Relaxed structures: P63/mmc Zr3Al3C5(0001) on P63mc ZnO(11-20)

6 cells of Zr3Al3C5(0001) on 2 of ZnO(11-20), with [1-100] along [1-100]; the film is strained by +3.7% and −3.4% in the plane and +0.1% along its normal. The learned potential PET-MAD placed the film on the substrate, for up to three pairs of terminations. DFT then relaxed up to 6 Å on each side of the interface, with the rest of the substrate held and the rest of the film rigid, and the same atoms of each slab alone.

The interface (18 Al, 30 C, 56 O, 56 Zn and 18 Zr atoms), relaxed in r2SCAN+rVV10:
178
Lattice="0 5.5981 0 -10.4037 0 0 0 0 50.4" pbc="T T F"
O -7.161 0.98 7.673
O -1.96 0.98 7.673
O -9.762 4.628 7.676
O -4.56 4.628 7.676
Zn -5.339 0.711 7.919
Zn -0.137 0.711 7.919
Zn -7.939 4.895 7.921
Zn -2.737 4.895 7.921
Zn -7.803 1.911 9.244
Zn -2.601 1.911 9.244
Zn -5.202 3.692 9.242
Zn 0 3.692 9.242
O -9.773 1.843 9.295
O -4.571 1.843 9.295
O -7.171 3.761 9.294
O -1.97 3.761 9.294
O -7.186 0.95 10.891
Zn -5.211 0.916 10.925
O -1.984 0.95 10.891
Zn -0.009 0.916 10.925
O -9.786 4.651 10.892
Zn -7.811 4.683 10.926
O -4.584 4.651 10.892
Zn -2.61 4.683 10.926
O -9.776 1.866 12.514
Zn -7.801 1.866 12.514
O -4.574 1.866 12.514
Zn -2.599 1.866 12.514
Zn -10.402 3.732 12.514
O -7.175 3.732 12.514
Zn -5.2 3.732 12.514
O -1.974 3.732 12.514
Zn -10.402 0.933 14.13
O -7.175 0.933 14.13
Zn -5.2 0.933 14.13
O -1.974 0.933 14.13
O -9.776 4.665 14.13
Zn -7.801 4.665 14.13
O -4.574 4.665 14.13
Zn -2.599 4.665 14.13
O -9.776 1.866 15.746
Zn -7.801 1.866 15.746
O -4.574 1.866 15.746
Zn -2.599 1.866 15.746
Zn -10.402 3.732 15.746
O -7.175 3.732 15.746
Zn -5.2 3.732 15.746
O -1.974 3.732 15.746
Zn -10.402 0.933 17.362
O -7.175 0.933 17.362
Zn -5.2 0.933 17.362
O -1.974 0.933 17.362
O -9.776 4.665 17.362
Zn -7.801 4.665 17.362
O -4.574 4.665 17.362
Zn -2.599 4.665 17.362
O -9.776 1.866 18.978
Zn -7.801 1.866 18.978
O -4.574 1.866 18.978
Zn -2.599 1.866 18.978
Zn -10.402 3.732 18.978
O -7.175 3.732 18.978
Zn -5.2 3.732 18.978
O -1.974 3.732 18.978
Zn -10.402 0.933 20.594
O -7.175 0.933 20.594
Zn -5.2 0.933 20.594
O -1.974 0.933 20.594
O -9.776 4.665 20.594
Zn -7.801 4.665 20.594
O -4.574 4.665 20.594
Zn -2.599 4.665 20.594
O -9.776 1.866 22.21
Zn -7.801 1.866 22.21
O -4.574 1.866 22.21
Zn -2.599 1.866 22.21
Zn -10.402 3.732 22.21
O -7.175 3.732 22.21
Zn -5.2 3.732 22.21
O -1.974 3.732 22.21
Zn -10.397 0.937 23.842
O -7.167 0.926 23.803
Zn -5.191 0.936 23.82
O -1.961 0.941 23.818
O -9.791 4.661 23.826
Zn -7.817 4.673 23.809
O -4.537 4.689 23.774
Zn -2.568 4.666 23.852
Zn -5.221 3.706 25.3
Zn -7.867 1.893 25.358
O -4.525 1.882 25.433
Zn -2.548 1.895 25.421
O -7.181 3.724 25.416
Zn -0.035 3.71 25.408
O -9.824 1.835 25.517
O -2.003 3.787 25.558
O -7.16 0.961 26.897
O -4.664 4.698 26.869
Zn -5.199 0.936 26.986
O -1.89 0.943 27.006
O -9.67 4.603 26.968
Zn -7.72 4.715 27.026
Zn -10.281 0.868 27.218
Zn -2.692 4.759 27.174
Zn -10.259 3.59 28.474
Zn -5.146 3.697 28.462
Zn -7.362 1.903 28.597
Zn -2.181 2.039 28.614
O -9.252 1.516 28.847
O -5.315 1.67 28.846
O -7.099 3.931 28.77
O -3.232 3.814 28.901
Al -9.058 1.206 30.619
Al -5.328 1.222 30.593
Al -7.186 4.031 30.589
Al -3.518 3.984 30.669
Al -1.918 1.18 30.793
Al -0.268 3.985 30.774
C -7.192 2.104 31.288
C -5.358 4.907 31.265
C -8.903 4.932 31.409
C -3.665 2.131 31.537
C -1.924 4.923 31.544
C -0.234 2.127 31.589
Zr -7.164 0.321 32.901
Zr -8.886 3.098 32.943
Zr -5.386 3.107 32.905
Zr -3.671 0.308 32.961
Zr -0.21 0.295 33
Zr -1.942 3.083 33.006
C -8.851 1.205 34.232
C -5.432 1.212 34.21
C -7.138 4.015 34.2
C -1.954 1.199 34.278
C -3.706 4.004 34.25
C -0.191 4.003 34.275
Zr -7.139 2.138 35.599
Zr -3.688 2.139 35.629
Zr -0.203 2.137 35.639
Zr -8.872 4.936 35.618
Zr -5.417 4.939 35.599
Zr -1.95 4.935 35.636
C -7.147 0.279 37.019
C -3.679 0.279 37.019
C -0.211 0.279 37.019
C -8.881 3.078 37.019
C -5.413 3.078 37.019
C -1.945 3.078 37.019
Zr -8.88 1.189 38.271
Zr -5.412 1.189 38.271
Zr -1.944 1.189 38.271
Zr -7.146 3.988 38.271
Zr -3.678 3.988 38.271
Zr -0.21 3.988 38.271
C -7.145 2.147 39.706
C -3.677 2.147 39.706
C -0.209 2.147 39.706
C -8.879 4.946 39.706
C -5.411 4.946 39.706
C -1.943 4.946 39.706
Al -7.145 0.27 40.578
Al -3.677 0.27 40.578
Al -0.209 0.27 40.578
Al -8.879 3.069 40.578
Al -5.411 3.069 40.578
Al -1.943 3.069 40.578
C -7.149 0.248 42.546
C -3.681 0.248 42.546
C -0.213 0.248 42.546
C -8.883 3.047 42.546
C -5.415 3.047 42.546
C -1.947 3.047 42.546
Al -7.149 2.172 42.741
Al -3.681 2.172 42.741
Al -0.213 2.172 42.741
Al -8.883 4.971 42.741
Al -5.415 4.971 42.741
Al -1.947 4.971 42.741

The strained slab of P63/mmc Zr3Al3C5(0001) alone (18 Al, 30 C and 18 Zr atoms), relaxed in r2SCAN+rVV10:
66
Lattice="0 5.5981 0 -10.4037 0 0 0 0 25.6" pbc="T T F"
Al -8.88 1.205 6.805
Al -5.413 1.205 6.805
Al -1.944 1.205 6.805
Al -7.146 4.004 6.805
Al -3.679 4.004 6.805
Al -0.211 4.004 6.805
C -7.146 2.107 7.322
C -3.679 2.107 7.322
C -0.211 2.107 7.322
C -8.88 4.905 7.322
C -5.413 4.905 7.322
C -1.945 4.905 7.322
Zr -7.147 0.307 9.052
Zr -3.679 0.307 9.052
Zr -0.211 0.307 9.052
Zr -8.881 3.106 9.052
Zr -5.413 3.106 9.052
Zr -1.945 3.106 9.052
C -8.881 1.21 10.258
C -5.413 1.21 10.258
C -1.945 1.21 10.258
C -7.147 4.009 10.258
C -3.679 4.009 10.258
C -0.211 4.009 10.258
Zr -7.147 2.135 11.661
Zr -3.679 2.135 11.661
Zr -0.211 2.135 11.661
Zr -8.881 4.934 11.661
Zr -5.413 4.934 11.661
Zr -1.945 4.934 11.661
C -7.147 0.271 13.051
C -3.679 0.271 13.051
C -0.211 0.271 13.051
C -8.881 3.07 13.051
C -5.413 3.07 13.051
C -1.945 3.07 13.051
Zr -8.88 1.181 14.302
Zr -5.413 1.181 14.302
Zr -1.945 1.181 14.302
Zr -7.147 3.98 14.302
Zr -3.679 3.98 14.302
Zr -0.211 3.98 14.302
C -7.145 2.138 15.737
C -3.677 2.138 15.737
C -0.209 2.138 15.737
C -8.879 4.937 15.737
C -5.411 4.937 15.737
C -1.943 4.937 15.737
Al -7.145 0.262 16.609
Al -3.677 0.262 16.609
Al -0.209 0.262 16.609
Al -8.879 3.061 16.609
Al -5.411 3.061 16.609
Al -1.943 3.061 16.609
C -7.149 0.239 18.577
C -3.681 0.239 18.577
C -0.213 0.239 18.577
C -8.883 3.038 18.577
C -5.415 3.038 18.577
C -1.947 3.038 18.577
Al -7.149 2.164 18.773
Al -3.682 2.164 18.773
Al -0.214 2.164 18.773
Al -8.883 4.963 18.773
Al -5.415 4.963 18.773
Al -1.948 4.963 18.773

The interface (18 Al, 30 C, 56 O, 56 Zn and 18 Zr atoms), relaxed in r2SCAN+rVV10:
178
Lattice="0 5.5981 0 -10.4037 0 0 0 0 48" pbc="T T F"
O -7.161 0.98 6.554
O -1.96 0.98 6.554
O -9.762 4.628 6.556
O -4.56 4.628 6.556
Zn -5.339 0.711 6.799
Zn -0.137 0.711 6.799
Zn -7.939 4.895 6.802
Zn -2.737 4.895 6.802
Zn -7.803 1.911 8.124
Zn -2.601 1.911 8.124
Zn -5.202 3.692 8.123
Zn 0 3.692 8.123
O -9.773 1.843 8.175
O -4.571 1.843 8.175
O -7.171 3.761 8.174
O -1.97 3.761 8.174
O -7.186 0.95 9.772
Zn -5.211 0.916 9.806
O -1.984 0.95 9.772
Zn -0.009 0.916 9.806
O -9.786 4.651 9.773
Zn -7.811 4.683 9.807
O -4.584 4.651 9.773
Zn -2.61 4.683 9.807
O -9.776 1.866 11.394
Zn -7.801 1.866 11.394
O -4.574 1.866 11.394
Zn -2.599 1.866 11.394
Zn -10.402 3.732 11.394
O -7.175 3.732 11.394
Zn -5.2 3.732 11.394
O -1.974 3.732 11.394
Zn -10.402 0.933 13.01
O -7.175 0.933 13.01
Zn -5.2 0.933 13.01
O -1.974 0.933 13.01
O -9.776 4.665 13.01
Zn -7.801 4.665 13.01
O -4.574 4.665 13.01
Zn -2.599 4.665 13.01
O -9.776 1.866 14.627
Zn -7.801 1.866 14.627
O -4.574 1.866 14.627
Zn -2.599 1.866 14.627
Zn -10.402 3.732 14.627
O -7.175 3.732 14.627
Zn -5.2 3.732 14.627
O -1.974 3.732 14.627
Zn -10.402 0.933 16.242
O -7.175 0.933 16.242
Zn -5.2 0.933 16.242
O -1.974 0.933 16.242
O -9.776 4.665 16.242
Zn -7.801 4.665 16.242
O -4.574 4.665 16.242
Zn -2.599 4.665 16.242
O -9.776 1.866 17.858
Zn -7.801 1.866 17.858
O -4.574 1.866 17.858
Zn -2.599 1.866 17.858
Zn -10.402 3.732 17.858
O -7.175 3.732 17.858
Zn -5.2 3.732 17.858
O -1.974 3.732 17.858
Zn -10.402 0.933 19.474
O -7.175 0.933 19.474
Zn -5.2 0.933 19.474
O -1.974 0.933 19.474
O -9.776 4.665 19.474
Zn -7.801 4.665 19.474
O -4.574 4.665 19.474
Zn -2.599 4.665 19.474
O -9.776 1.866 21.091
Zn -7.801 1.866 21.091
O -4.574 1.866 21.091
Zn -2.599 1.866 21.091
Zn -10.402 3.732 21.091
O -7.175 3.732 21.091
Zn -5.2 3.732 21.091
O -1.974 3.732 21.091
O -7.176 0.939 22.686
Zn -5.202 0.935 22.679
O -1.973 0.933 22.718
Zn -0.004 0.899 22.698
O -9.775 4.627 22.739
Zn -7.802 4.678 22.69
O -4.583 4.677 22.687
Zn -2.612 4.668 22.698
O -4.497 1.93 24.215
Zn -7.866 1.9 24.259
Zn -2.528 1.887 24.349
Zn -5.246 3.736 24.29
O -7.223 3.753 24.322
O -1.927 3.75 24.288
O -9.829 1.764 24.369
Zn -10.37 3.664 24.357
Zn -5.175 0.913 25.707
O -7.116 0.927 25.763
O -4.453 4.725 25.784
Zn -2.477 4.721 25.881
Zn -7.95 4.758 25.899
Zn -10.336 0.811 26.064
O -1.939 1.019 26.067
O -9.905 4.472 26.116
Zn -7.245 2.058 27.337
O -9.26 1.71 27.415
O -4.873 1.957 27.352
O -6.997 4.001 27.367
O -2.184 3.716 27.505
Zn -5.023 4.078 27.494
Zn -2.876 1.857 27.57
Zn -0.136 3.272 27.657
Al -5.097 1.406 29.132
Al -8.825 1.376 29.206
Al -3.02 4.144 29.197
Al -6.96 4.205 29.184
C -5.005 4.964 29.423
C -6.926 2.163 29.558
C -3.339 2.223 29.675
C -10.361 2.411 29.797
C -8.54 5.133 29.781
Al -1.59 1.405 29.868
C -1.556 5.134 29.892
Al -10.258 4.325 30.012
Al -6.844 2.276 31.546
Al -5.041 5.067 31.492
Al -3.426 2.308 31.638
Al -10.225 2.289 31.743
Al -8.409 5.156 31.701
Al -1.696 5.083 31.785
C -5.096 1.34 32.451
C -1.622 1.387 32.519
C -10.255 4.185 32.502
C -6.767 4.151 32.476
C -3.384 4.154 32.531
C -8.523 1.383 32.562
Zr -6.784 0.42 33.945
Zr -5.09 3.218 33.92
Zr -10.264 0.399 33.976
Zr -3.368 0.41 33.963
Zr -8.522 3.211 33.966
Zr -1.621 3.192 33.982
C -10.276 2.299 35.258
C -6.808 2.299 35.258
C -3.341 2.299 35.258
C -8.542 5.098 35.258
C -5.074 5.098 35.258
C -1.607 5.098 35.258
Zr -8.542 1.376 36.645
Zr -5.074 1.376 36.645
Zr -1.606 1.376 36.645
Zr -10.276 4.175 36.645
Zr -6.808 4.175 36.645
Zr -3.34 4.175 36.645
C -10.277 0.45 38.048
C -6.809 0.45 38.048
C -3.342 0.45 38.048
C -8.543 3.249 38.048
C -5.075 3.249 38.048
C -1.607 3.249 38.048
Zr -10.277 2.347 39.249
Zr -6.809 2.347 39.249
Zr -3.341 2.347 39.249
Zr -8.543 5.146 39.249
Zr -5.075 5.146 39.249
Zr -1.607 5.146 39.249
C -8.541 1.342 41.043
C -5.073 1.342 41.043
C -1.605 1.342 41.043
C -10.275 4.141 41.043
C -6.807 4.141 41.043
C -3.339 4.141 41.043
Al -10.275 0.447 41.472
Al -6.808 0.447 41.472
Al -3.34 0.447 41.472
Al -8.542 3.246 41.472
Al -5.074 3.246 41.472
Al -1.606 3.246 41.472

The strained slab of P63/mmc Zr3Al3C5(0001) alone (18 Al, 30 C and 18 Zr atoms), relaxed in r2SCAN+rVV10:
66
Lattice="0 5.5981 0 -10.4037 0 0 0 0 25.6" pbc="T T F"
Al -8.549 1.401 6.807
Al -5.081 1.399 6.807
Al -1.613 1.4 6.807
Al -10.283 4.199 6.807
Al -6.815 4.199 6.807
Al -3.347 4.199 6.807
C -10.283 2.266 6.999
C -6.814 2.266 6.999
C -3.347 2.267 6.999
C -8.549 5.066 6.999
C -5.081 5.064 6.999
C -1.613 5.066 6.999
Al -10.282 2.297 8.972
Al -6.814 2.297 8.972
Al -3.346 2.297 8.972
Al -8.548 5.096 8.972
Al -5.08 5.096 8.972
Al -1.612 5.096 8.972
C -8.548 1.366 9.843
C -5.08 1.366 9.843
C -1.612 1.366 9.843
C -10.282 4.165 9.843
C -6.814 4.165 9.843
C -3.346 4.165 9.843
Zr -10.282 0.409 11.277
Zr -6.814 0.409 11.277
Zr -3.346 0.409 11.277
Zr -8.548 3.208 11.277
Zr -5.08 3.208 11.277
Zr -1.612 3.208 11.277
C -10.282 2.3 12.584
C -6.814 2.3 12.584
C -3.346 2.3 12.584
C -8.548 5.099 12.584
C -5.08 5.099 12.584
C -1.612 5.099 12.584
Zr -8.548 1.377 13.97
Zr -5.08 1.377 13.97
Zr -1.612 1.377 13.97
Zr -10.282 4.176 13.97
Zr -6.814 4.176 13.97
Zr -3.346 4.176 13.97
C -10.283 0.451 15.373
C -6.815 0.451 15.373
C -3.347 0.451 15.373
C -8.549 3.25 15.373
C -5.081 3.25 15.373
C -1.613 3.25 15.373
Zr -10.283 2.348 16.575
Zr -6.815 2.348 16.575
Zr -3.347 2.348 16.575
Zr -8.549 5.147 16.575
Zr -5.081 5.147 16.575
Zr -1.613 5.147 16.575
C -8.546 1.342 18.368
C -5.078 1.342 18.368
C -1.61 1.342 18.368
C -10.28 4.141 18.368
C -6.812 4.141 18.368
C -3.344 4.141 18.368
Al -10.281 0.448 18.797
Al -6.813 0.448 18.797
Al -3.345 0.448 18.797
Al -8.547 3.247 18.797
Al -5.079 3.247 18.797
Al -1.611 3.247 18.797
